Relaxed structures from a DFT study of these cases:
- an O vacancy with added 2 H near the interface of amorphous Al2O3 on amorphous InGa3Zn2O8
- an O vacancy near the interface of amorphous Al2O3 on amorphous InGa3Zn2O8

They can include metastable forms and reference structures, such as a clean host or a free molecule. Learned potentials proposed many of the starting structures, and made any amorphous part.

A periodic cell (Al52Ga30H2In10O157Zn20, charge +4), relaxed in r2SCAN:
271
Lattice="11 0 0 0 11 0 0 0 25.3497" pbc="T T T"
O 5.416 6.998 0.23
O 7.875 9.37 0.178
Ga 8.278 4.027 0.317
O 0.27 9.879 0.311
In 2.454 3.843 0.504
Zn 7.572 0.316 0.666
Zn 3.624 0.643 0.739
Ga 5.453 5.179 0.951
Ga 9.569 9.091 0.956
O 8.89 5.57 1.109
Ga 3.287 7.238 1.085
O 5.85 3.221 1.177
O 3.607 5.389 1.249
In 10.95 6.178 1.332
O 1.443 7.724 1.264
O 8.948 2.887 1.587
O 3.016 2.246 1.693
O 3.279 10.039 1.708
O 0.341 0.964 1.82
Zn 10.876 2.822 1.805
Zn 1.419 9.724 1.956
O 6.242 0.365 2.114
O 8.966 10.577 2.094
O 0.776 4.426 2.316
O 9.807 7.807 2.351
Ga 6.024 2.097 2.604
O 5.977 5.572 2.73
O 7.103 8.064 2.717
Zn 8.221 6.455 2.764
O 3.921 7.762 2.759
Ga 10.23 0.34 3.235
Zn 8.674 3.689 3.314
Ga 5.599 7.324 3.399
Ga 3.844 9.83 3.435
In 7.265 10.024 3.403
Ga 2.835 1.997 3.484
O 0.356 9.816 3.625
O 4.648 2.56 3.839
O 0.899 6.685 3.82
O 7.273 2.457 3.899
Zn 4.77 4.604 3.882
Ga 10.683 8.059 3.975
O 2.879 0.314 4.113
Ga 1.266 4.784 4.081
O 9.984 1.919 4.242
O 8.662 5.301 4.27
Zn 2.73 7.123 4.332
O 5.433 9.675 4.338
O 1.757 2.942 4.576
O 3.098 5.228 4.66
O 8.696 10.702 4.825
O 2.969 8.885 5.008
Zn 1.625 10.333 5.137
Ga 8.284 1.539 5.188
O 5.249 7.207 5.202
Ga 5.474 2.462 5.551
O 5.895 4.272 5.575
O 9.966 7.984 5.624
O 0.498 4.694 5.81
Zn 10.666 2.913 5.879
O 6.626 1.116 6.037
Ga 4.629 8.832 5.981
In 7.782 5.034 6.199
Zn 4.778 5.826 6.406
O 8.709 2.891 6.469
In 2.413 3.852 6.544
Zn 10.727 6.323 6.585
O 4.037 2.444 6.715
In 9.105 9.594 6.65
O 0.526 10.297 6.656
O 4.514 10.449 6.95
O 7.067 9.169 7.149
O 0.932 2.441 7.412
O 1.324 7.078 7.397
Ga 6.291 10.817 7.356
O 9.168 5.761 7.483
O 6.301 5.989 7.644
Zn 1.5 0.576 7.735
O 3.606 5.093 7.734
Ga 0.832 8.755 7.748
O 4.203 8.047 7.764
O 8.831 0.272 8.014
Ga 4.431 1.931 8.431
In 8.019 2.229 8.448
O 10.092 8.895 8.46
Zn 2.86 6.716 8.642
Ga 3.843 9.802 8.642
O 6.118 1.183 8.653
In 6.171 7.83 8.74
O 3.133 0.756 8.88
O 2.009 9.56 8.858
Ga 5.458 4.829 8.951
O 7.126 3.994 9.14
Ga 0.362 2.727 9.183
Zn 8.77 5.109 9.23
O 9.642 3.22 9.486
O 4.503 3.302 9.646
O 5.476 9.719 9.58
O 0.229 0.875 9.69
Ga 9.586 10.905 9.707
O 1.617 3.954 9.761
O 4.862 6.314 9.938
Ga 9.474 7.908 9.872
O 7.739 7.383 10.003
Zn 1.884 0.072 10.339
O 10.004 6.232 10.372
Zn 6.299 0.235 10.518
O 8.212 0.979 10.52
O 2.027 6.965 10.51
Ga 3.075 3.362 10.785
O 9.791 9.471 10.953
In 0.739 5.414 11.085
O 2.959 9.836 11.291
O 2.459 1.782 11.534
In 9.133 2.572 11.586
Ga 4.487 6.34 11.724
Zn 7.888 6.304 11.7
Ga 2.155 8.304 11.78
O 0 3.511 11.915
O 5.327 1.019 12.015
O 3.512 4.696 12.009
O 8.302 4.473 12.173
Zn 3.672 0.19 12.467
O 6.11 6.806 12.47
O 10.309 1.136 12.837
Ga 1.098 1.583 12.806
O 3.491 7.494 12.84
Ga 9.847 9.089 12.772
O 8.517 7.804 13.002
O 0.636 8.335 12.963
O 0.627 5.635 13.233
Ga 6.18 1.865 13.356
O 1.986 0.092 13.516
Ga 6.747 8.245 13.497
O 8.032 2.135 13.612
O 5.987 3.687 13.603
Al 0.031 4.053 13.602
Zn 4.097 4.12 13.715
O 6.603 10.034 13.741
Al 7.843 4.039 13.805
O 1.25 2.882 14.092
Al 0.699 7.046 14.215
O 9.73 10.042 14.352
Ga 9.477 0.976 14.545
O 9.601 4.033 14.646
Al 3.712 7.511 14.607
O 4.163 5.74 14.95
O 7.557 5.431 14.981
O 5.53 1.348 15.076
O 5.765 7.611 15.05
O 3.357 9.239 15.117
Al 2.01 10.47 15.131
O 2.097 6.834 15.233
O 10.334 7.276 15.291
Al 6.531 10.839 15.277
O 3.284 3.447 15.477
Al 5.812 5.837 15.556
Al 1.538 2.531 15.835
Al 8.779 6.564 15.807
Al 9.963 9.001 15.779
O 8.123 0.441 15.856
Al 2.596 5.188 15.881
O 10.598 1.913 15.976
O 2.326 0.945 16.053
Al 4.794 2.678 16.092
O 0.666 9.667 16.087
O 0.931 4.317 16.229
O 8.305 8.259 16.181
Al 9.999 3.605 16.391
O 5.785 4.115 16.353
O 5.829 9.812 16.493
Al 4.168 9.365 16.69
Al 7.386 4.565 16.895
Al 6.549 8.141 16.851
O 8.191 2.993 17.048
O 9.1 5.274 17.093
O 6.755 6.303 17.102
O 4.458 7.748 17.287
Al 8.115 1.261 17.413
O 4.38 1.992 17.626
O 2.825 5.378 17.65
O 3.051 10.215 17.655
O 1.7 2.543 17.841
Al 1.294 9.639 17.779
Al 2.814 1.026 17.914
O 6.646 0.711 18.238
O 10.477 3.496 18.227
Al 1.359 4.377 18.194
O 1.771 8.001 18.249
Al 3.233 6.998 18.27
O 10.428 9.015 18.379
O 9.486 0.804 18.46
Al 0.074 1.795 18.505
O 0.278 5.862 18.528
O 6.984 8.699 18.514
O 1.034 0.199 18.616
Al 9.776 5.055 18.845
Al 0.251 7.534 19.015
Al 5.256 1.655 19.122
Al 6.509 10.27 19.39
Al 9.591 10.267 19.394
H 7.141 3.084 19.505
O 8.851 6.681 19.495
O 6.223 3.372 19.61
O 3.601 0.904 19.665
Al 7.26 7.454 19.686
O 5.971 6.312 19.968
O 3.549 6.834 20.004
O 1.839 4.323 20.094
O 5.054 9.393 20.099
O 0.531 1.879 20.258
O 8.065 10.175 20.277
H 9.107 6.499 20.42
Al 1.043 0.136 20.508
O 6.011 0.857 20.523
O 9.804 4.669 20.587
O 2.161 9.706 20.605
Al 3.791 10.437 20.733
Al 5.98 4.777 20.759
O 0.359 7.411 20.751
Al 2.954 5.46 20.897
O 10.511 10.328 20.859
Al 4.989 7.684 20.999
Al 1.326 3.03 21.241
O 6.91 8.114 21.339
O 4.342 4.422 21.362
Al 0.214 5.772 21.631
Al 1.864 8.168 21.686
Al 6.844 1.493 21.89
Al 7.783 9.53 21.916
O 7.278 4.873 21.999
O 8.429 2.327 22.067
Al 8.985 4.236 22.125
O 1.931 6.212 22.105
O 3.666 8.339 22.099
O 1.102 0.4 22.292
O 2.67 2.469 22.305
O 0.377 3.982 22.394
O 3.996 0.022 22.466
Al 4.163 3.287 22.719
O 9.784 6.017 22.697
Al 10.729 10.22 22.68
O 5.737 2.502 22.821
O 5.199 6.527 22.762
O 9.233 9.081 22.8
O 6.948 10.899 22.752
Al 2.538 0.833 23.097
O 0.905 8.844 23.102
Al 6.66 5.815 23.412
Al 9.333 7.469 23.588
Al 5.351 10.734 23.595
Al 8.951 1.866 23.729
Al 4.284 7.773 23.668
O 10.123 0.573 23.976
O 9.347 3.682 23.991
O 7.654 7.122 24.039
Al 0.134 3.973 24.136
O 5.463 9.069 24.114
O 4.105 3.521 24.448
O 2.173 0.528 24.745
O 6.666 4.588 24.737
O 2.884 7.846 24.692
O 7.574 1.887 24.82
Al 5.782 2.603 24.764
Al 1.091 8.359 24.848
O 5.14 0.886 24.886
O 0.954 5.204 25.022
O 10.342 7.664 25.01
O 0.6 2.6 25.125
Al 6.669 8.182 25.111
Al 0.492 0.735 25.336

A periodic cell (Al52Ga30H2In10O157Zn20, charge +4), relaxed in r2SCAN:
271
Lattice="11 0 0 0 11 0 0 0 25.3497" pbc="T T T"
O 5.363 7.082 0.083
Ga 8.255 3.991 0.181
O 7.839 9.418 0.159
O 0.197 9.914 0.329
In 2.37 3.89 0.391
Zn 3.531 0.681 0.719
Zn 7.515 0.379 0.772
Ga 5.389 5.215 0.886
Ga 9.507 9.123 0.955
O 3.538 5.443 1.142
O 8.795 5.556 1.076
Ga 3.173 7.279 1.107
O 5.745 3.234 1.179
In 10.835 6.177 1.198
O 1.342 7.73 1.258
O 2.903 2.306 1.643
O 8.887 2.909 1.551
Zn 10.813 2.868 1.744
O 3.207 10.08 1.715
O 0.262 1.002 1.791
Zn 1.35 9.803 1.962
O 8.896 10.596 2.115
O 6.174 0.382 2.186
O 0.715 4.487 2.243
O 9.745 7.815 2.312
Ga 5.952 2.133 2.602
O 5.886 5.628 2.67
Zn 8.147 6.473 2.707
O 3.852 7.794 2.756
O 7.053 8.092 2.763
Ga 10.169 0.388 3.219
Zn 8.581 3.753 3.231
Ga 2.754 2.039 3.434
Ga 5.531 7.361 3.401
Ga 3.78 9.874 3.44
In 7.206 10.04 3.458
O 0.279 9.851 3.616
O 4.566 2.598 3.822
Zn 4.713 4.641 3.844
O 7.207 2.515 3.892
O 0.851 6.725 3.859
Ga 10.615 8.076 3.939
Ga 1.191 4.824 4.028
O 2.804 0.361 4.099
O 9.923 1.947 4.237
O 8.595 5.336 4.236
Zn 2.678 7.149 4.36
O 5.357 9.683 4.357
O 1.67 2.977 4.527
O 3.033 5.24 4.622
O 8.639 10.744 4.845
O 2.898 8.923 5.016
Zn 1.548 10.365 5.117
Ga 8.229 1.591 5.169
O 5.155 7.218 5.202
Ga 5.419 2.5 5.52
O 5.844 4.311 5.547
O 9.918 8.03 5.606
Zn 10.628 2.936 5.848
O 0.44 4.723 5.78
O 6.564 1.144 6.005
Ga 4.551 8.846 5.988
In 7.752 5.05 6.167
Zn 4.747 5.827 6.421
O 8.659 2.926 6.47
In 2.365 3.891 6.49
Zn 10.687 6.364 6.536
O 3.989 2.473 6.695
In 9.086 9.639 6.652
O 0.493 10.332 6.669
O 4.472 10.462 6.965
O 7.051 9.202 7.16
Ga 6.254 10.845 7.324
O 0.906 2.462 7.389
O 1.26 7.113 7.408
O 9.128 5.804 7.457
Zn 1.512 0.607 7.712
O 3.535 5.118 7.717
O 6.277 5.987 7.653
O 4.176 8.058 7.784
Ga 0.8 8.795 7.759
O 8.83 0.309 8.017
Ga 4.411 1.958 8.402
In 8.013 2.247 8.458
O 10.063 8.96 8.502
O 6.101 1.204 8.635
Zn 2.812 6.728 8.621
In 6.161 7.847 8.737
Ga 3.829 9.813 8.666
O 3.116 0.789 8.882
O 1.992 9.582 8.865
Ga 5.484 4.843 8.987
Ga 0.358 2.728 9.165
O 7.142 4.01 9.191
Zn 8.79 5.114 9.194
O 9.649 3.238 9.492
O 4.497 3.322 9.627
O 5.464 9.73 9.592
O 0.222 0.888 9.707
Ga 9.591 10.896 9.701
O 1.61 3.943 9.78
Ga 9.456 7.933 9.898
O 4.895 6.324 9.966
O 7.72 7.417 10.031
Zn 1.879 0.084 10.34
O 9.985 6.244 10.379
Zn 6.309 0.245 10.497
O 8.22 0.985 10.527
O 2.029 6.96 10.506
Ga 3.077 3.356 10.783
O 9.78 9.475 10.999
In 0.726 5.415 11.074
O 2.981 9.843 11.273
O 2.483 1.772 11.553
In 9.164 2.559 11.597
Ga 4.533 6.32 11.75
Zn 7.918 6.278 11.682
Ga 2.199 8.3 11.765
O -0.001 3.519 11.942
O 5.373 1.007 12.034
O 3.559 4.674 12.01
O 8.315 4.458 12.206
Zn 3.704 0.182 12.462
O 6.155 6.743 12.533
Ga 1.13 1.541 12.835
O 3.535 7.494 12.846
Ga 9.884 9.064 12.81
O 10.341 1.099 12.861
O 0.684 8.334 12.956
O 8.587 7.734 13.051
O 0.715 5.632 13.225
Ga 6.235 1.85 13.368
O 2.029 0.055 13.534
Ga 6.82 8.18 13.539
Al 0.103 4.06 13.619
O 8.085 2.135 13.654
O 6.017 3.672 13.667
Zn 4.094 4.071 13.712
Al 7.878 4.018 13.832
O 6.666 9.964 13.778
O 1.317 2.874 14.083
Al 0.788 7.049 14.194
O 9.781 9.979 14.421
Ga 9.53 0.915 14.579
Al 3.757 7.504 14.621
O 9.665 4.122 14.678
O 4.184 5.715 14.935
O 5.582 1.294 15.063
O 7.586 5.381 15.095
O 5.859 7.54 15.113
O 3.45 9.234 15.126
O 2.155 6.851 15.247
Al 2.08 10.443 15.16
O 10.451 7.246 15.305
Al 6.582 10.797 15.295
O 3.341 3.433 15.489
Al 5.812 5.747 15.548
Al 1.629 2.521 15.831
Al 8.949 6.464 15.761
O 8.164 0.391 15.891
O 10.677 1.873 15.924
Al 2.625 5.198 15.9
Al 10.052 8.944 15.861
O 2.418 0.93 16.04
Al 4.841 2.619 16.072
O 0.757 9.62 16.122
O 0.98 4.322 16.203
O 8.372 8.107 16.216
Al 10.083 3.537 16.369
O 5.832 4.048 16.384
O 5.9 9.771 16.539
Al 4.219 9.341 16.724
O 8.294 2.924 16.944
Al 7.465 4.458 16.858
Al 6.621 8.113 16.85
O 9.072 5.294 17.182
O 6.607 6.204 17.201
O 4.462 7.718 17.294
Al 8.151 1.225 17.457
O 4.495 1.914 17.594
O 2.842 5.407 17.661
O 3.094 10.19 17.677
O 1.772 2.535 17.793
Al 1.337 9.587 17.843
Al 2.88 1.021 17.909
O 10.564 3.451 18.157
Al 1.416 4.369 18.23
H 6.31 6.075 18.193
O 6.719 0.626 18.314
Al 3.267 7.006 18.347
O 9.552 0.769 18.447
O 1.779 7.963 18.415
O 10.488 8.989 18.369
Al 0.137 1.766 18.47
O 1.089 0.198 18.611
O 7.047 8.535 18.553
O 0.257 5.785 18.703
Al 9.765 4.894 18.874
Al 5.338 1.617 19.133
Al 0.206 7.473 19.215
Al 6.509 10.118 19.374
Al 9.633 10.233 19.381
O 3.617 1.038 19.637
O 6.526 5.939 19.625
Al 7.51 7.389 19.814
O 9.283 7.095 19.889
O 6.293 2.903 20.033
O 1.993 4.292 20.03
O 3.858 6.73 20.013
O 4.976 9.303 20.04
O 0.561 1.939 20.219
O 9.095 4.362 20.323
O 8.093 10.121 20.252
Al 1.083 0.237 20.508
O 5.835 0.499 20.592
O 2.315 9.946 20.637
Al 6.218 4.564 20.659
Al 4.003 10.657 20.715
H 9.455 6.748 20.81
O 10.608 10.274 20.814
Al 3.145 5.379 20.894
O 0.879 7.36 20.894
Al 4.944 7.784 21.115
Al 1.329 3.122 21.208
O 4.542 4.4 21.323
O 6.844 8.11 21.317
Al 6.678 1.799 21.482
Al 1.94 8.579 21.701
Al 7.745 9.559 21.901
O 8.338 2.218 22.026
Al 8.904 4.016 22.02
Al 0.58 5.913 22.013
O 7.25 4.812 22.089
O 0.143 4.02 22.224
O 3.603 8.338 22.184
O 1.032 0.492 22.303
O 2.625 2.534 22.306
O 2.26 5.668 22.347
O 9.924 6.283 22.435
O 3.981 0.085 22.507
Al 4.15 3.344 22.684
O 5.214 6.622 22.712
O 9.209 9.114 22.733
Al 10.689 10.274 22.657
O 7.125 0.021 22.834
O 5.655 2.396 22.818
Al 2.496 0.891 23.097
O 0.903 8.964 23.123
Al 6.627 5.816 23.388
Al 8.438 1.25 23.515
Al 9.33 7.512 23.512
Al 5.399 10.871 23.572
Al 4.296 7.781 23.759
O 9.975 0.477 23.926
O 9.206 3.929 23.889
Al 10.952 3.905 24.032
O 7.666 7.13 23.978
O 5.512 9.152 23.975
O 4.06 3.519 24.424
O 2.084 0.549 24.734
O 6.553 4.622 24.749
O 2.849 7.956 24.731
Al 5.706 2.613 24.775
O 7.512 1.914 24.852
O 0.819 5.173 24.865
O 10.316 7.7 24.95
Al 1.054 8.441 24.868
O 5.108 0.89 24.952
O 0.475 2.588 25.048
Al 6.671 8.234 24.998
Al 0.38 0.76 25.292

A periodic cell (Al52Ga30H2In10O157Zn20, charge +4), relaxed in r2SCAN:
271
Lattice="11 0 0 0 11 0 0 0 25.3497" pbc="T T T"
O 5.374 7.099 0.074
Ga 8.249 3.971 0.229
O 7.845 9.42 0.151
O 0.182 9.882 0.319
In 2.398 3.877 0.426
Zn 3.538 0.657 0.705
Zn 7.525 0.381 0.773
Ga 5.414 5.235 0.894
Ga 9.501 9.115 0.957
O 3.565 5.447 1.136
O 8.795 5.54 1.102
Ga 3.191 7.283 1.093
O 5.787 3.243 1.187
In 10.843 6.162 1.194
O 1.351 7.714 1.239
O 8.899 2.884 1.583
O 2.926 2.279 1.652
Zn 10.831 2.843 1.74
O 3.2 10.072 1.721
O 0.267 0.972 1.787
Zn 1.343 9.772 1.953
O 8.897 10.586 2.12
O 6.186 0.386 2.193
O 0.723 4.467 2.248
O 9.758 7.803 2.298
Ga 5.969 2.137 2.614
O 5.899 5.641 2.68
Zn 8.147 6.457 2.727
O 3.858 7.789 2.754
O 7.075 8.089 2.794
Ga 10.174 0.376 3.224
Zn 8.617 3.734 3.265
Ga 2.772 2.025 3.448
Ga 5.537 7.379 3.422
Ga 3.773 9.862 3.446
In 7.208 10.043 3.471
O 0.282 9.835 3.616
O 4.578 2.6 3.828
O 7.215 2.515 3.915
Zn 4.729 4.649 3.856
O 0.848 6.714 3.855
Ga 10.611 8.063 3.942
Ga 1.194 4.811 4.032
O 2.812 0.349 4.119
O 9.931 1.936 4.246
O 8.612 5.326 4.257
Zn 2.679 7.136 4.349
O 5.355 9.652 4.352
O 1.678 2.962 4.534
O 3.034 5.23 4.611
O 8.649 10.736 4.854
O 2.893 8.907 5.022
Zn 1.542 10.35 5.124
Ga 8.237 1.579 5.185
O 5.147 7.204 5.219
Ga 5.436 2.498 5.525
O 5.855 4.312 5.559
O 9.919 8.023 5.614
O 0.443 4.713 5.783
Zn 10.637 2.923 5.863
O 6.568 1.126 6.005
Ga 4.54 8.832 6.002
In 7.763 5.042 6.185
Zn 4.752 5.815 6.449
O 8.667 2.915 6.484
In 2.371 3.88 6.492
Zn 10.691 6.355 6.542
O 4.006 2.474 6.7
In 9.098 9.637 6.668
O 0.482 10.322 6.676
O 4.48 10.451 6.97
O 7.066 9.197 7.177
Ga 6.261 10.837 7.336
O 0.916 2.448 7.401
O 1.243 7.113 7.438
O 9.138 5.796 7.474
Zn 1.521 0.59 7.727
O 3.51 5.121 7.716
O 6.284 5.979 7.677
O 4.177 8.054 7.806
Ga 0.793 8.796 7.783
O 8.844 0.308 8.029
Ga 4.426 1.967 8.409
In 8.034 2.24 8.48
O 6.115 1.207 8.639
Zn 2.807 6.721 8.633
O 10.067 8.985 8.557
Ga 3.838 9.815 8.678
In 6.173 7.846 8.755
O 3.135 0.797 8.894
O 1.995 9.61 8.855
Ga 5.526 4.844 9.029
Ga 0.374 2.723 9.179
O 7.173 4.007 9.219
Zn 8.824 5.111 9.217
O 9.668 3.235 9.51
O 4.512 3.333 9.634
O 5.477 9.733 9.595
O 0.23 0.886 9.731
Ga 9.606 10.878 9.718
O 1.615 3.951 9.791
O 4.912 6.323 9.988
Ga 9.466 7.944 9.955
O 7.727 7.428 10.063
Zn 1.896 0.1 10.354
O 9.999 6.249 10.405
Zn 6.326 0.244 10.503
O 8.236 0.981 10.537
O 2.035 6.97 10.524
Ga 3.088 3.368 10.787
In 0.742 5.42 11.102
O 9.773 9.477 11.064
O 2.99 9.844 11.271
O 2.492 1.787 11.56
In 9.177 2.551 11.617
Zn 7.918 6.279 11.704
Ga 4.533 6.335 11.769
Ga 2.2 8.311 11.787
O 5.383 0.998 12.035
O 0.011 3.522 11.963
O 3.551 4.689 12.018
O 8.319 4.458 12.201
Zn 3.716 0.181 12.464
O 6.16 6.761 12.546
Ga 1.139 1.554 12.844
O 10.349 1.101 12.905
O 3.54 7.511 12.865
Ga 9.889 9.074 12.887
O 0.696 8.35 12.985
O 8.605 7.712 13.131
O 0.71 5.648 13.258
Ga 6.235 1.845 13.373
O 2.05 0.072 13.535
O 6.01 3.667 13.642
Al 0.102 4.07 13.642
Ga 6.826 8.187 13.565
O 8.083 2.135 13.657
Zn 4.092 4.073 13.717
Al 7.87 4.014 13.823
O 6.685 9.973 13.79
O 1.307 2.873 14.103
Al 0.802 7.072 14.229
O 9.802 9.987 14.507
Ga 9.544 0.92 14.623
Al 3.772 7.524 14.643
O 9.652 4.112 14.675
O 4.179 5.72 14.925
O 5.577 1.298 15.073
O 7.566 5.4 15.057
O 5.838 7.553 15.125
O 3.479 9.264 15.131
Al 2.11 10.466 15.161
O 2.171 6.877 15.276
Al 6.585 10.805 15.307
O 10.478 7.279 15.351
O 3.338 3.444 15.497
Al 5.801 5.758 15.542
Al 8.941 6.503 15.67
Al 1.625 2.544 15.847
O 8.156 0.424 15.907
Al 2.628 5.211 15.911
O 10.683 1.913 16.015
Al 10.085 8.958 15.99
O 2.427 0.955 16.053
Al 4.839 2.63 16.078
O 0.816 9.635 16.124
O 0.978 4.343 16.197
O 8.357 8.112 16.199
Al 10.082 3.616 16.405
O 5.837 4.059 16.358
O 5.912 9.774 16.553
Al 4.23 9.351 16.739
Al 7.471 4.488 16.825
Al 6.642 8.117 16.858
O 8.276 2.956 16.983
O 9.112 5.3 17.074
O 6.61 6.203 17.199
O 4.42 7.721 17.298
Al 8.125 1.261 17.462
O 4.5 1.948 17.616
O 2.855 5.403 17.669
O 3.124 10.22 17.7
O 1.77 2.564 17.803
Al 1.375 9.62 17.836
Al 2.889 1.051 17.916
O 10.54 3.536 18.207
H 6.302 6.057 18.188
O 10.417 9.044 18.24
O 6.708 0.635 18.321
Al 1.419 4.379 18.252
Al 0.124 1.81 18.408
Al 3.219 7.018 18.351
O 1.735 8.004 18.448
O 9.526 0.835 18.465
O 1.076 0.224 18.59
O 7.031 8.526 18.56
O 0.365 5.806 18.681
Al 9.748 5.174 18.829
Al 5.34 1.625 19.154
Al 0.093 7.487 19.173
Al 9.621 10.274 19.338
Al 6.51 10.108 19.367
O 9.264 6.842 19.47
O 6.532 5.897 19.616
O 3.61 1.058 19.655
Al 7.593 7.324 19.758
O 3.843 6.728 20.012
O 4.98 9.315 20.044
O 6.307 2.915 20.058
H 9.337 3.288 20.083
O 2 4.278 20.061
O 0.515 1.954 20.195
O 8.101 10.134 20.233
O 9.175 4.22 20.291
Al 1.069 0.247 20.477
O 5.841 0.512 20.6
O 2.303 9.955 20.624
Al 6.179 4.569 20.685
Al 3.993 10.659 20.716
O 10.606 10.262 20.77
Al 3.125 5.393 20.918
O 0.727 7.424 20.883
Al 4.965 7.787 21.084
Al 1.321 3.096 21.209
O 6.895 8.078 21.265
O 4.519 4.407 21.372
Al 6.717 1.799 21.494
Al 1.923 8.557 21.663
Al 0.498 5.938 21.929
Al 7.764 9.54 21.872
O 8.37 2.305 22.036
O 7.275 4.863 22.074
O 3.602 8.352 22.146
O 0.13 3.996 22.227
Al 8.971 4.213 22.169
O 1.014 0.503 22.272
O 2.611 2.528 22.323
O 2.176 5.784 22.308
O 3.981 0.096 22.505
O 9.822 6.091 22.466
Al 10.69 10.255 22.627
Al 4.154 3.298 22.699
O 5.21 6.641 22.694
O 9.23 9.063 22.694
O 7.166 0.043 22.802
O 5.674 2.384 22.825
Al 2.478 0.867 23.089
O 0.918 8.97 23.105
Al 6.606 5.832 23.392
Al 8.476 1.292 23.502
Al 9.32 7.455 23.472
Al 5.424 10.898 23.546
Al 4.29 7.816 23.723
O 9.982 0.458 23.907
O 5.532 9.169 23.934
O 9.241 3.913 23.973
O 7.66 7.131 23.974
Al 10.996 3.887 24.054
O 4.068 3.491 24.435
O 2.082 0.504 24.724
O 6.556 4.627 24.742
O 2.862 7.97 24.719
Al 5.722 2.611 24.787
Al 1.054 8.419 24.843
O 7.53 1.917 24.853
O 0.865 5.141 24.895
O 10.337 7.645 24.894
O 5.13 0.882 24.954
Al 6.674 8.249 24.978
O 0.495 2.553 25.051
Al 0.382 0.729 25.288
